Relaxed point defects in Ag2Ta4O11 (R-3c)

Each is one defect in a periodic cell, named by the atoms that it adds and removes. Nearby atoms may have rearranged, and its site needn't be the most stable one. Unless it was free, the lattice is the bulk crystal's, which may come from another functional.

One O vacancy (Ag12O65Ta24), relaxed in HSE06:
101
Lattice="9.3163 5.3788 0 -9.3163 -16.1363 0 -3.1054 -1.7929 -12.3266" pbc="T T T"
Ta 3.095 -1.776 -12.293
Ta 6.201 3.576 -12.284
Ag -9.352 -16.114 -12.158
Ag -6.218 -10.792 -12.169
Ag -3.067 -5.366 -12.168
O -8.383 -13.866 -11.183
O -4.738 -12.749 -11.199
O -2.465 -11.051 -11.195
O -1.602 -7.331 -11.188
O 0.667 -5.709 -11.192
O -2.126 -3.107 -11.195
O -5.301 -8.498 -11.149
O 1.496 -1.899 -11.143
O 3.813 -0.334 -11.147
O -3.204 -8.911 -9.599
O 0.095 -3.527 -9.603
O 3.104 1.681 -9.598
O -7.026 -12.239 -9.27
O -0.88 -9.316 -9.263
Ta -1.927 -7.368 -9.266
Ta 0.791 -5.406 -9.255
O -1.412 -5.34 -9.269
Ta -8.186 -14.126 -9.246
Ta -5.008 -12.84 -9.23
O -4.494 -10.886 -9.206
Ta -2.413 -10.764 -9.231
O -6.886 -9.669 -9.233
Ta -5.176 -8.911 -9.229
O -3.707 -6.495 -9.221
Ta -1.905 -3.287 -9.23
Ta 1.082 -1.827 -9.206
O -0.974 -1.429 -9.192
O 1.271 0.035 -9.204
Ta 4.093 -0.022 -9.218
O 5.46 1.56 -9.195
O 3.108 -1.79 -8.951
O -0.004 -7.174 -8.787
O -7.8 -14.186 -7.302
O -5.233 -13.043 -7.313
O -2.496 -10.462 -7.312
O -4.754 -8.799 -7.334
O -2.193 -7.661 -7.308
O 0.681 -5.042 -7.311
O -1.598 -3.393 -7.311
O 0.974 -2.261 -7.326
O 3.778 0.298 -7.329
Ag -9.354 -16.122 -6.283
Ag -6.213 -10.793 -6.313
Ag -3.072 -5.365 -6.316
Ag 6.22 3.577 -6.268
Ta -3.126 -8.928 -6.153
Ta 0.029 -3.61 -6.137
Ta 3.09 1.776 -6.142
Ag -0.026 -7.185 -5.991
Ag 3.107 -1.776 -5.979
O -6.85 -12.868 -5.005
O -4.096 -10.26 -5.008
O -1.536 -9.143 -5.019
O -3.793 -7.492 -5.009
O -0.936 -4.892 -5.018
O 1.628 -3.757 -4.999
O -0.611 -2.113 -5.015
O 2.168 0.485 -5.012
O 4.715 1.604 -5.018
O -3.1 -5.383 -3.482
O 0.003 0 -3.469
O -6.222 -10.76 -3.414
O -8.556 -13.944 -3.086
O -4.528 -12.575 -3.105
Ta -7.142 -12.537 -3.084
O -2.284 -11.198 -3.094
Ta -4.211 -10.674 -3.115
Ta -1.178 -9.177 -3.063
Ta -3.921 -7.159 -3.053
O -1.631 -7.197 -3.067
O 0.679 -5.943 -3.094
Ta -1.152 -5.201 -3.058
Ta 2.039 -3.681 -3.071
O -2.278 -3.189 -3.075
O 3.842 -3.016 -3.073
Ta -0.794 -1.816 -3.082
O 1.534 -1.757 -3.072
O 3.903 -0.382 -3.056
Ta 5.078 1.605 -3.091
Ta 1.965 0.219 -3.047
O -6.208 -14.294 -2.72
O -3.152 -8.996 -2.717
O 0.045 -3.613 -2.724
O -6.876 -12.235 -1.169
O -4.612 -10.604 -1.176
O -0.972 -9.478 -1.156
O 2.153 -4.079 -1.162
O -0.622 -1.477 -1.162
O -3.766 -6.846 -1.129
O -1.503 -5.22 -1.14
O 1.598 0.2 -1.146
O 5.278 1.304 -1.147
Ag -0.036 -7.166 -0.121
Ag 3.129 -1.768 -0.115
Ag 6.218 3.556 -0.146
Ta -6.194 -10.765 -0.025
